Relaxed structures: R-3m Sb(0001) on F-43m BP(111)B

7 cells of Sb(0001) on 12 of BP(111)B, with [5-4-10] along [1-21]; the film is strained by −3.2% and −3.2% in the plane and +4.4% along its normal. The learned potential PET-MAD placed the film on the substrate, for up to three pairs of terminations. DFT then relaxed up to 6 Å on each side of the interface, with the rest of the substrate held and the rest of the film rigid, and the same atoms of each slab alone.

The interface (B108P108Sb56), relaxed in r2SCAN+rVV10:
272
Lattice="0 11.0887 0 -9.6031 -5.5444 0 0 0 51.2" pbc="T T F"
B -8.05 -2.79 6.739
B -6.401 0.061 6.74
B 0.001 0.061 6.74
B -7.957 2.751 6.739
B -4.849 2.755 6.739
B -1.555 2.751 6.739
B -3.2 5.605 6.74
B -4.756 8.295 6.739
B -1.648 8.299 6.739
P -3.202 -1.766 6.915
P -8.069 0.891 6.919
P -4.736 0.895 6.918
P -1.667 0.891 6.919
P -6.403 3.779 6.915
P -0.001 3.779 6.915
P -7.937 6.44 6.918
P -4.868 6.435 6.919
P -1.535 6.44 6.918
P -6.403 -1.842 6.97
P -3.201 3.703 6.97
P 0 9.247 6.97
B -9.599 -1.839 8.957
B -6.399 -1.846 9.011
B -3.197 -1.839 8.957
B -8.006 0.921 8.959
B -4.79 0.921 8.958
B -1.604 0.921 8.959
B -9.6 3.699 9.011
B -6.398 3.706 8.957
B -3.198 3.699 9.011
B -7.991 6.466 8.958
B -4.805 6.466 8.959
B -1.589 6.466 8.958
P -9.599 -3.695 9.603
P -8.005 -0.919 9.619
P -4.793 -0.92 9.617
P -1.603 -0.919 9.619
P -9.6 1.844 9.619
P -6.398 1.849 9.603
P -3.198 1.844 9.619
P -7.994 4.624 9.617
P -4.804 4.625 9.619
P -1.592 4.624 9.617
P -6.399 7.388 9.619
P -3.197 7.394 9.603
B -6.402 -3.696 11.576
B -8.003 -0.924 11.576
B -4.802 -0.924 11.576
B -1.601 -0.924 11.576
B -6.402 1.848 11.576
B -3.201 1.848 11.576
B 0 1.848 11.576
B -8.003 4.62 11.576
B -4.802 4.62 11.576
B -1.601 4.62 11.576
B -3.201 7.393 11.576
B 0 7.393 11.576
P -8.003 -2.772 12.229
P -4.802 -2.772 12.229
P -6.402 0 12.229
P -3.201 0 12.229
P 0 0 12.229
P -8.003 2.772 12.229
P -4.802 2.772 12.229
P -1.601 2.772 12.229
P -6.402 5.544 12.229
P -3.201 5.544 12.229
P 0 5.544 12.229
P -1.601 8.316 12.229
B -8.003 -2.772 14.189
B -4.802 -2.772 14.189
B -6.402 0 14.189
B -3.201 0 14.189
B 0 0 14.189
B -8.003 2.772 14.189
B -4.802 2.772 14.189
B -1.601 2.772 14.189
B -6.402 5.544 14.189
B -3.201 5.544 14.189
B 0 5.544 14.189
B -1.601 8.316 14.189
P -8.003 -4.62 14.843
P -6.402 -1.848 14.843
P -3.201 -1.848 14.843
P -8.003 0.924 14.843
P -4.802 0.924 14.843
P -1.601 0.924 14.843
P -6.402 3.696 14.843
P -3.201 3.696 14.843
P 0 3.696 14.843
P -4.802 6.468 14.843
P -1.601 6.468 14.843
P 0 9.241 14.843
B -8.003 -4.62 16.803
B -6.402 -1.848 16.803
B -3.201 -1.848 16.803
B -8.003 0.924 16.803
B -4.802 0.924 16.803
B -1.601 0.924 16.803
B -6.402 3.696 16.803
B -3.201 3.696 16.803
B 0 3.696 16.803
B -4.802 6.468 16.803
B -1.601 6.468 16.803
B 0 9.241 16.803
P -6.402 -3.696 17.457
P -8.003 -0.924 17.457
P -4.802 -0.924 17.457
P -1.601 -0.924 17.457
P -6.402 1.848 17.457
P -3.201 1.848 17.457
P 0 1.848 17.457
P -8.003 4.62 17.457
P -4.802 4.62 17.457
P -1.601 4.62 17.457
P -3.201 7.393 17.457
P 0 7.392 17.457
B -6.402 -3.696 19.417
B -8.003 -0.924 19.417
B -4.802 -0.924 19.417
B -1.601 -0.924 19.417
B -6.402 1.848 19.417
B -3.201 1.848 19.417
B 0 1.848 19.417
B -8.003 4.62 19.417
B -4.802 4.62 19.417
B -1.601 4.62 19.417
B -3.201 7.393 19.417
B 0 7.392 19.417
P -8.003 -2.772 20.07
P -4.802 -2.772 20.07
P -6.402 0 20.07
P -3.201 0 20.07
P 0 0 20.07
P -8.003 2.772 20.07
P -4.802 2.772 20.07
P -1.601 2.772 20.07
P -6.402 5.544 20.07
P -3.201 5.544 20.07
P 0 5.544 20.07
P -1.601 8.316 20.07
B -8.003 -2.772 22.03
B -4.802 -2.772 22.03
B -6.402 0 22.03
B -3.201 0 22.03
B 0 0 22.03
B -8.003 2.772 22.03
B -4.802 2.772 22.03
B -1.601 2.772 22.03
B -6.402 5.544 22.03
B -3.201 5.544 22.03
B 0 5.544 22.03
B -1.601 8.316 22.03
P -8.003 -4.62 22.684
P -6.402 -1.848 22.684
P -3.201 -1.848 22.684
P -8.003 0.924 22.684
P -4.802 0.924 22.684
P -1.601 0.924 22.684
P -6.402 3.696 22.684
P -3.201 3.696 22.684
P 0 3.696 22.684
P -4.802 6.468 22.684
P -1.601 6.468 22.684
P 0 9.241 22.684
B -9.601 -1.855 24.643
B -6.398 -1.847 24.639
B -3.197 -1.843 24.642
B -7.995 0.921 24.643
B -4.799 0.93 24.644
B -8.007 6.459 24.634
B -1.612 6.463 24.63
B -0.006 9.244 24.635
B -1.603 0.92 24.657
B -6.403 3.687 24.659
B -3.204 3.697 24.663
B -4.803 6.458 24.652
P -0.012 7.389 25.235
P -8.001 -0.927 25.29
P -4.794 -0.915 25.284
P -6.394 1.839 25.329
P 0 1.839 25.296
P -3.202 1.856 25.319
P -8.008 4.609 25.295
P -4.809 4.61 25.349
P -1.594 4.62 25.302
P -6.404 7.385 25.268
P -3.208 7.4 25.291
P -1.599 10.16 25.331
B -0.012 7.39 27.145
B -4.808 -0.921 27.232
B -0.003 1.821 27.245
B -6.399 7.392 27.207
B -7.984 -0.932 27.252
B -6.405 1.821 27.32
B -3.196 1.86 27.296
B -8.04 4.62 27.254
B -1.592 4.609 27.281
B -3.216 7.406 27.254
B -1.567 10.166 27.333
B -4.819 4.595 27.386
P -8.001 -2.797 27.845
P -4.83 -2.75 27.9
P -9.576 0.019 27.857
P -3.194 0.002 27.884
P -8.04 2.749 27.854
P -1.568 2.773 27.936
P -6.455 5.553 27.887
P -3.2 5.562 27.882
P -1.591 8.284 27.915
P -6.397 -0.043 27.954
P -9.577 5.554 28.019
P -4.805 2.727 28.055
B -7.867 -2.899 29.767
B -1.407 7.947 29.823
B -4.731 2.5 30.011
Sb -8.925 1.522 30.073
Sb -5.909 -1.808 30.309
Sb -7.385 6.025 30.302
Sb -2.716 6.045 30.326
Sb -3.528 0.446 30.403
Sb -0.287 3.4 30.444
Sb -6.572 2.59 31.434
Sb -2.12 9.138 31.58
Sb -3.895 3.772 31.736
Sb -4.987 6.885 31.867
Sb -1.573 1.723 32.324
Sb -9.336 4.897 32.389
Sb -9.379 -0.147 32.517
Sb -6.517 -0.024 32.615
Sb -9.451 -2.586 35.018
Sb -5.32 -1.822 35.098
Sb -8.044 1.377 35.107
Sb -3.971 2.156 35.102
Sb -6.693 5.333 35.092
Sb -2.587 6.124 35.081
Sb -1.174 10.084 35.135
Sb -8.978 -4.967 36.68
Sb -7.607 -1.007 36.68
Sb -3.491 -0.215 36.68
Sb -6.235 2.953 36.68
Sb -2.119 3.745 36.68
Sb -4.863 6.914 36.68
Sb -0.747 7.706 36.68
Sb -7.149 -3.383 39.042
Sb -5.777 0.577 39.042
Sb -1.662 1.369 39.042
Sb -8.521 3.745 39.042
Sb -4.406 4.537 39.042
Sb -0.29 5.33 39.042
Sb -3.034 8.498 39.042
Sb -9.433 -2.59 40.607
Sb -5.317 -1.798 40.607
Sb -8.061 1.371 40.607
Sb -3.946 2.163 40.607
Sb -6.689 5.331 40.607
Sb -2.574 6.123 40.607
Sb -1.202 10.083 40.607
Sb -8.981 -4.962 43.035
Sb -7.609 -1.002 43.035
Sb -3.494 -0.21 43.035
Sb -6.237 2.958 43.035
Sb -2.122 3.75 43.035
Sb -4.865 6.918 43.035
Sb -0.75 7.71 43.035
Sb -7.15 -3.378 44.603
Sb -5.778 0.583 44.603
Sb -1.662 1.375 44.603
Sb -8.522 3.751 44.603
Sb -4.406 4.543 44.603
Sb -0.29 5.335 44.603
Sb -3.034 8.503 44.603

The strained slab of R-3m Sb(0001) alone (Sb56), relaxed in r2SCAN+rVV10:
56
Lattice="0 11.0887 0 -9.6031 -5.5444 0 0 0 26.88" pbc="T T F"
Sb -9.016 -4.998 6.701
Sb -7.644 -1.039 6.699
Sb -3.531 -0.246 6.699
Sb -6.272 2.921 6.699
Sb -2.159 3.715 6.7
Sb -4.902 6.883 6.7
Sb -0.788 7.676 6.704
Sb -7.186 -3.414 8.272
Sb -5.815 0.546 8.27
Sb -1.7 1.338 8.268
Sb -8.556 3.714 8.271
Sb -4.444 4.508 8.271
Sb -0.326 5.297 8.27
Sb -3.074 8.469 8.27
Sb -9.473 -2.624 10.695
Sb -5.358 -1.83 10.697
Sb -8.1 1.337 10.697
Sb -3.986 2.13 10.696
Sb -6.728 5.298 10.696
Sb -2.614 6.09 10.695
Sb -1.242 10.051 10.695
Sb -9.017 -5 12.258
Sb -7.645 -1.04 12.258
Sb -3.53 -0.248 12.258
Sb -6.273 2.92 12.258
Sb -2.158 3.713 12.258
Sb -4.901 6.881 12.258
Sb -0.786 7.673 12.258
Sb -7.188 -3.416 14.62
Sb -5.816 0.544 14.62
Sb -1.7 1.336 14.62
Sb -8.56 3.713 14.62
Sb -4.444 4.505 14.62
Sb -0.328 5.297 14.62
Sb -3.072 8.465 14.62
Sb -9.472 -2.623 16.184
Sb -5.356 -1.83 16.184
Sb -8.1 1.338 16.184
Sb -3.984 2.13 16.184
Sb -6.728 5.298 16.184
Sb -2.612 6.09 16.184
Sb -1.24 10.05 16.184
Sb -9.02 -4.995 18.612
Sb -7.648 -1.035 18.612
Sb -3.532 -0.243 18.612
Sb -6.276 2.925 18.612
Sb -2.16 3.717 18.612
Sb -4.904 6.886 18.612
Sb -0.788 7.678 18.612
Sb -7.188 -3.41 20.181
Sb -5.816 0.55 20.181
Sb -1.701 1.342 20.181
Sb -8.56 3.718 20.181
Sb -4.445 4.51 20.181
Sb -0.329 5.302 20.181
Sb -3.073 8.47 20.181

The interface (B108P108Sb56), relaxed in r2SCAN+rVV10:
272
Lattice="0 11.0887 0 -9.6031 -5.5444 0 0 0 53.76" pbc="T T F"
P -7.991 -0.897 7.343
P -1.589 -0.897 7.343
P -4.79 4.647 7.343
B -9.426 -1.715 8.738
B -6.545 -1.726 8.729
B -3.024 -1.714 8.738
B -8.001 0.757 8.74
B -1.598 0.757 8.74
B -6.225 3.83 8.738
B -3.344 3.818 8.729
B -4.8 6.301 8.74
B -0.142 9.362 8.729
B -8.003 -4.59 9.03
B -4.802 0.954 9.03
B -1.601 6.498 9.03
P -6.377 -3.658 9.224
P -4.787 -0.907 9.206
P -9.578 1.886 9.224
P -6.415 1.893 9.221
P -3.176 1.886 9.224
P -0.013 1.893 9.221
P -7.988 4.637 9.206
P -1.586 4.637 9.206
P -3.214 7.437 9.221
P -7.986 -0.896 9.727
P -1.584 -0.896 9.727
P -4.785 4.649 9.727
B -6.399 -3.664 11.326
B -4.817 -0.924 11.294
B -9.6 1.881 11.326
B -6.417 1.879 11.325
B -3.198 1.881 11.326
B -0.015 1.879 11.325
B -8.018 4.62 11.294
B -1.616 4.62 11.294
B -3.216 7.423 11.325
B -8 -0.914 11.583
B -1.598 -0.914 11.583
B -4.799 4.63 11.583
P -9.586 -5.511 12.029
P -8.005 -2.776 12.036
P -4.81 -2.747 11.988
P -6.385 0.033 12.029
P -3.231 0.026 12.013
P -8.011 2.798 11.988
P -4.804 2.768 12.036
P -1.609 2.798 11.988
P -6.432 5.57 12.013
P -3.184 5.577 12.029
P -0.03 5.57 12.013
P -1.603 8.313 12.036
B -8.003 -2.772 13.986
B -4.802 -2.772 13.986
B -6.402 0 13.986
B -3.201 0 13.986
B 0 0 13.986
B -8.003 2.772 13.986
B -4.802 2.772 13.986
B -1.601 2.772 13.986
B -6.402 5.544 13.986
B -3.201 5.544 13.986
B 0 5.544 13.986
B -1.601 8.316 13.986
P -8.003 -4.62 14.639
P -6.402 -1.848 14.639
P -3.201 -1.848 14.639
P -8.003 0.924 14.639
P -4.802 0.924 14.639
P -1.601 0.924 14.639
P -6.402 3.696 14.639
P -3.201 3.696 14.639
P 0 3.696 14.639
P -4.802 6.468 14.639
P -1.601 6.468 14.639
P 0 9.241 14.639
B -8.003 -4.62 16.599
B -6.402 -1.848 16.599
B -3.201 -1.848 16.599
B -8.003 0.924 16.599
B -4.802 0.924 16.599
B -1.601 0.924 16.599
B -6.402 3.696 16.599
B -3.201 3.696 16.599
B 0 3.696 16.599
B -4.802 6.468 16.599
B -1.601 6.468 16.599
B 0 9.241 16.599
P -6.402 -3.696 17.253
P -8.003 -0.924 17.253
P -4.802 -0.924 17.253
P -1.601 -0.924 17.253
P -6.402 1.848 17.253
P -3.201 1.848 17.253
P 0 1.848 17.253
P -8.003 4.62 17.253
P -4.802 4.62 17.253
P -1.601 4.62 17.253
P -3.201 7.393 17.253
P 0 7.392 17.253
B -6.402 -3.696 19.213
B -8.003 -0.924 19.213
B -4.802 -0.924 19.213
B -1.601 -0.924 19.213
B -6.402 1.848 19.213
B -3.201 1.848 19.213
B 0 1.848 19.213
B -8.003 4.62 19.213
B -4.802 4.62 19.213
B -1.601 4.62 19.213
B -3.201 7.393 19.213
B 0 7.392 19.213
P -8.003 -2.772 19.866
P -4.802 -2.772 19.866
P -6.402 0 19.866
P -3.201 0 19.866
P 0 0 19.866
P -8.003 2.772 19.866
P -4.802 2.772 19.866
P -1.601 2.772 19.866
P -6.402 5.544 19.866
P -3.201 5.544 19.866
P 0 5.544 19.866
P -1.601 8.316 19.866
B -8.003 -2.772 21.827
B -4.802 -2.772 21.827
B -6.402 0 21.827
B -3.201 0 21.827
B 0 0 21.827
B -8.003 2.772 21.827
B -4.802 2.772 21.827
B -1.601 2.772 21.827
B -6.402 5.544 21.827
B -3.201 5.544 21.827
B 0 5.544 21.827
B -1.601 8.316 21.827
P -8.003 -4.62 22.48
P -6.402 -1.848 22.48
P -3.201 -1.848 22.48
P -8.003 0.924 22.48
P -4.802 0.924 22.48
P -1.601 0.924 22.48
P -6.402 3.696 22.48
P -3.201 3.696 22.48
P 0 3.696 22.48
P -4.802 6.468 22.48
P -1.601 6.468 22.48
P 0 9.241 22.48
B -8.003 -4.62 24.44
B -6.402 -1.848 24.44
B -3.201 -1.848 24.44
B -8.003 0.924 24.44
B -4.802 0.924 24.44
B -1.601 0.924 24.44
B -6.402 3.696 24.44
B -3.201 3.696 24.44
B 0 3.696 24.44
B -4.802 6.468 24.44
B -1.601 6.468 24.44
B 0 9.241 24.44
P -6.402 -3.696 25.094
P -8.003 -0.924 25.094
P -4.802 -0.924 25.094
P -1.601 -0.924 25.094
P -6.402 1.848 25.094
P -3.201 1.848 25.094
P 0 1.848 25.094
P -8.003 4.62 25.094
P -4.802 4.62 25.094
P -1.601 4.62 25.094
P -3.201 7.393 25.094
P 0 7.392 25.094
B -3.2 1.846 26.953
B -6.402 7.391 26.973
B -0.001 7.391 26.98
B -9.602 -3.699 27.096
B -7.998 -0.929 27.097
B -4.802 -0.927 27.093
B -1.602 -0.918 27.099
B -6.393 1.843 27.097
B -8.002 4.624 27.098
B -4.801 4.62 27.095
B -1.607 4.613 27.099
B -3.206 7.388 27.1
P -7.969 -2.796 27.723
P -4.838 -2.791 27.724
P -6.397 -0.004 27.746
P -3.208 0.047 27.711
P 0 0.002 27.749
P -1.639 2.739 27.714
P -8.026 2.754 27.709
P -4.754 2.752 27.711
P -6.399 5.583 27.724
P -0.002 5.571 27.71
P -1.574 8.302 27.714
P -3.204 5.539 27.751
B -3.23 0.746 29.541
B -4.135 2.415 29.539
B -2.237 2.367 29.543
B -7.393 -3.122 29.566
B -9.591 0.663 29.564
B -8.578 2.441 29.564
B -6.401 6.243 29.567
B -5.406 7.961 29.568
B -1.027 7.968 29.571
B -6.377 -0.015 29.698
B -0.003 0.025 29.704
B -3.219 5.522 29.704
P -7.934 0.878 30.443
P -9.597 3.768 30.44
P -6.41 -1.793 30.537
P -4.878 0.923 30.548
P -8.046 6.431 30.533
P -4.744 6.446 30.537
P -1.661 6.418 30.453
P -1.57 0.849 30.551
P -3.163 3.751 30.555
Sb -3.707 -0.59 32.718
Sb -0.938 2.603 32.738
Sb -5.072 3.374 32.708
Sb -7.792 0.112 33.038
Sb -6.431 7.343 33.02
Sb -9.153 4.252 33.054
Sb -2.433 6.541 33.057
Sb -3.237 1.789 34.272
Sb -7.293 2.527 34.486
Sb -0.597 4.932 34.549
Sb -1.872 8.992 34.513
Sb -8.787 -4.331 34.601
Sb -5.773 -1.396 34.593
Sb -4.763 5.572 34.597
Sb -8.29 -2.168 36.9
Sb -1.423 0.204 36.905
Sb -5.563 1.01 36.91
Sb -2.78 4.192 36.899
Sb -6.911 4.968 36.898
Sb -0.059 7.345 36.86
Sb -4.179 8.136 36.893
Sb -3.712 -0.578 38.484
Sb -7.828 0.214 38.484
Sb -0.969 2.59 38.484
Sb -5.084 3.382 38.484
Sb -9.2 4.174 38.484
Sb -2.341 6.55 38.484
Sb -6.456 7.342 38.484
Sb -8.743 -4.538 40.846
Sb -5.999 -1.37 40.846
Sb -3.255 1.798 40.846
Sb -7.371 2.59 40.846
Sb -0.511 4.966 40.846
Sb -4.627 5.758 40.846
Sb -1.883 8.926 40.846
Sb -8.288 -2.164 42.411
Sb -1.428 0.212 42.411
Sb -5.544 1.004 42.411
Sb -2.8 4.173 42.411
Sb -6.916 4.965 42.411
Sb -0.056 7.341 42.411
Sb -4.172 8.133 42.411
Sb -3.715 -0.573 44.839
Sb -7.831 0.219 44.839
Sb -0.972 2.595 44.839
Sb -5.087 3.387 44.839
Sb -9.203 4.179 44.839
Sb -2.343 6.555 44.839
Sb -6.459 7.347 44.839
Sb -8.747 -4.535 46.407
Sb -6.003 -1.367 46.407
Sb -3.26 1.801 46.407
Sb -7.375 2.593 46.407
Sb -0.516 4.969 46.407
Sb -4.631 5.761 46.407
Sb -1.888 8.93 46.407
